Relaxed structures: Pm-3m TmTl(110) on P-3m1 HfS2(0001)

6 cells of TmTl(110) on 10 of HfS2(0001), with [1-11] along [1-100]; the film is strained by −0.1% and −2.1% in the plane and +1.1% along its normal. The learned potential PET-MAD placed the film on the substrate, for up to three pairs of terminations. DFT then relaxed up to 6 Å on each side of the interface, with the rest of the substrate held and the rest of the film rigid, and the same atoms of each slab alone.

The interface (40 Hf, 80 S, 30 Tl and 30 Tm atoms), relaxed in r2SCAN+rVV10:
180
Lattice="0 6.287 0 -18.1491 0 0 0 0 48" pbc="T T F"
S -16.336 1.04 6.897
S -12.706 1.04 6.897
S -9.076 1.04 6.897
S -5.446 1.04 6.897
S -1.817 1.04 6.897
S -14.521 4.183 6.897
S -10.891 4.183 6.897
S -7.261 4.183 6.897
S -3.631 4.183 6.897
S -0.002 4.183 6.897
Hf -16.34 3.13 8.332
Hf -12.71 3.13 8.332
Hf -9.08 3.13 8.332
Hf -5.45 3.13 8.332
Hf -1.82 3.13 8.332
Hf -14.525 6.273 8.332
Hf -10.895 6.273 8.332
Hf -7.265 6.273 8.332
Hf -3.635 6.273 8.332
Hf -0.005 6.273 8.332
S -14.523 2.088 9.767
S -10.893 2.088 9.767
S -7.263 2.088 9.767
S -3.633 2.088 9.767
S -0.003 2.088 9.767
S -16.338 5.232 9.767
S -12.708 5.232 9.767
S -9.078 5.232 9.767
S -5.448 5.232 9.767
S -1.818 5.232 9.767
S -16.334 1.048 12.778
S -12.704 1.048 12.778
S -9.075 1.048 12.778
S -5.445 1.048 12.778
S -1.815 1.048 12.778
S -14.519 4.191 12.778
S -10.889 4.191 12.778
S -7.26 4.191 12.778
S -3.63 4.191 12.778
S 0 4.191 12.778
Hf -14.519 0 14.214
Hf -10.889 0 14.214
Hf -7.26 0 14.214
Hf -3.63 0 14.214
Hf 0 0 14.214
Hf -16.334 3.143 14.214
Hf -12.704 3.143 14.214
Hf -9.075 3.143 14.214
Hf -5.445 3.143 14.214
Hf -1.815 3.143 14.214
S -14.519 2.096 15.65
S -10.889 2.096 15.65
S -7.26 2.096 15.65
S -3.63 2.096 15.65
S 0 2.096 15.65
S -16.334 5.239 15.65
S -12.704 5.239 15.65
S -9.075 5.239 15.65
S -5.445 5.239 15.65
S -1.815 5.239 15.65
S -16.334 1.048 18.663
S -12.704 1.048 18.663
S -9.075 1.048 18.663
S -5.445 1.048 18.663
S -1.815 1.048 18.663
S -14.519 4.191 18.663
S -10.889 4.191 18.663
S -7.26 4.191 18.663
S -3.63 4.191 18.663
S 0 4.191 18.663
Hf -14.519 0 20.099
Hf -10.889 0 20.099
Hf -7.26 0 20.099
Hf -3.63 0 20.099
Hf 0 0 20.099
Hf -16.334 3.143 20.099
Hf -12.704 3.143 20.099
Hf -9.075 3.143 20.099
Hf -5.445 3.143 20.099
Hf -1.815 3.143 20.099
S -14.519 2.096 21.535
S -10.889 2.096 21.535
S -7.26 2.096 21.535
S -3.63 2.096 21.535
S 0 2.096 21.535
S -16.334 5.239 21.535
S -12.704 5.239 21.535
S -9.075 5.239 21.535
S -5.445 5.239 21.535
S -1.815 5.239 21.535
S -7.295 4.182 24.427
S -5.418 0.997 24.488
S -9.107 1.079 24.497
S -3.622 4.167 24.502
S -10.932 4.252 24.501
S -1.851 0.962 24.553
S -16.406 1.069 24.564
S -12.725 1.164 24.552
S -0.013 4.07 24.56
S -14.543 4.281 24.644
Hf -5.48 3.146 25.838
Hf -7.273 6.26 25.841
Hf -10.925 0.033 25.913
Hf -1.875 3.064 25.929
Hf -9.124 3.172 25.894
Hf -0.019 6.169 25.883
Hf -14.516 0.188 26
Hf -16.253 3.131 26.036
Hf -12.699 3.215 26.037
Hf -3.683 6.237 25.981
S -7.244 2.095 27.401
S -5.514 5.187 27.417
S -9.083 5.271 27.384
S -0.116 1.98 27.541
S -3.76 2.112 27.526
S -10.786 2.152 27.534
S -1.789 5.135 27.508
S -16.377 5.291 27.498
S -12.73 5.333 27.475
S -14.519 2.175 27.586
Tm -12.618 1.156 29.09
Tm -8.888 0.958 29.165
Tm -14.599 4.29 29.216
Tm -2.024 3.041 29.372
Tm -5.688 3.278 29.381
Tm -18.026 6.28 29.473
Tl -2.832 6.26 30.234
Tl -8.56 3.957 30.324
Tl -6.081 0.118 30.388
Tl -17.358 3.292 30.44
Tl -11.583 4.701 30.396
Tl -15.196 0.782 30.559
Tl -4.042 2.404 32.19
Tl -10.079 0.448 32.338
Tl -13.432 2.816 32.584
Tm -7.147 1.88 32.683
Tm -1.191 4.014 32.717
Tl -16.215 4.959 32.742
Tm -4.365 5.409 32.74
Tl -1.355 0.793 32.837
Tm -13.164 6.01 32.76
Tm -10.363 3.453 32.852
Tm -16.539 1.799 32.969
Tl -7.393 4.952 32.96
Tl -14.961 0.728 35.436
Tl -5.887 0.728 35.436
Tm -11.937 1.776 35.436
Tm -2.862 1.776 35.436
Tl -17.986 2.824 35.436
Tl -8.912 2.824 35.436
Tm -14.961 3.871 35.436
Tm -5.887 3.871 35.436
Tl -11.937 4.919 35.436
Tl -2.862 4.919 35.436
Tm -17.986 5.967 35.436
Tm -8.912 5.967 35.436
Tm -16.473 1.782 38.137
Tm -7.398 1.782 38.137
Tm -10.423 3.878 38.137
Tm -1.349 3.878 38.137
Tm -13.448 5.973 38.137
Tm -4.374 5.973 38.137
Tl -10.42 0.738 38.167
Tl -1.346 0.738 38.167
Tl -13.445 2.833 38.167
Tl -4.37 2.833 38.167
Tl -16.47 4.929 38.167
Tl -7.395 4.929 38.167
Tm -11.937 1.784 40.903
Tm -2.862 1.784 40.903
Tm -14.962 3.88 40.903
Tm -5.887 3.88 40.903
Tm -17.987 5.975 40.903
Tm -8.912 5.975 40.903
Tl -14.961 0.734 40.984
Tl -5.886 0.734 40.984
Tl -17.985 2.83 40.984
Tl -8.911 2.83 40.984
Tl -11.936 4.925 40.984
Tl -2.861 4.925 40.984

The strained slab of Pm-3m TmTl(110) alone (30 Tl and 30 Tm atoms), relaxed in r2SCAN+rVV10:
60
Lattice="0 6.287 0 -18.1491 0 0 0 0 25.6" pbc="T T F"
Tl -15.03 0.761 7.432
Tl -5.961 0.772 7.431
Tl -18.061 2.869 7.432
Tl -8.981 2.858 7.431
Tl -12.012 4.963 7.43
Tl -2.931 4.953 7.43
Tm -12.03 1.805 7.585
Tm -2.942 1.813 7.599
Tm -15.042 3.908 7.599
Tm -5.98 3.901 7.584
Tm -18.08 5.998 7.584
Tm -8.993 6.005 7.599
Tl -10.542 0.71 10.223
Tl -1.473 0.713 10.224
Tm -16.594 1.752 10.212
Tm -7.509 1.767 10.235
Tl -13.572 2.81 10.224
Tl -4.493 2.804 10.223
Tm -10.544 3.85 10.212
Tm -1.46 3.863 10.235
Tl -16.592 4.899 10.223
Tl -7.522 4.905 10.224
Tm -4.495 5.944 10.212
Tm -13.558 5.959 10.236
Tl -15.086 0.716 12.854
Tl -6.012 0.716 12.854
Tm -12.061 1.764 12.854
Tm -2.987 1.764 12.854
Tl -18.111 2.811 12.854
Tl -9.037 2.811 12.854
Tm -15.086 3.859 12.854
Tm -6.012 3.859 12.854
Tl -12.061 4.907 12.854
Tl -2.987 4.907 12.854
Tm -18.111 5.955 12.854
Tm -9.037 5.955 12.854
Tl -10.545 0.726 15.586
Tl -1.47 0.726 15.586
Tm -16.598 1.77 15.556
Tm -7.523 1.77 15.556
Tl -13.57 2.821 15.586
Tl -4.495 2.821 15.586
Tm -10.548 3.865 15.556
Tm -1.474 3.865 15.556
Tl -16.595 4.917 15.586
Tl -7.52 4.917 15.586
Tm -13.573 5.961 15.556
Tm -4.498 5.961 15.556
Tm -12.062 1.772 18.322
Tm -2.987 1.772 18.322
Tm -15.087 3.868 18.322
Tm -6.012 3.868 18.322
Tm -18.112 5.963 18.322
Tm -9.037 5.963 18.322
Tl -15.085 0.722 18.403
Tl -6.011 0.722 18.403
Tl -18.11 2.817 18.403
Tl -9.036 2.817 18.403
Tl -12.061 4.913 18.403
Tl -2.986 4.913 18.403
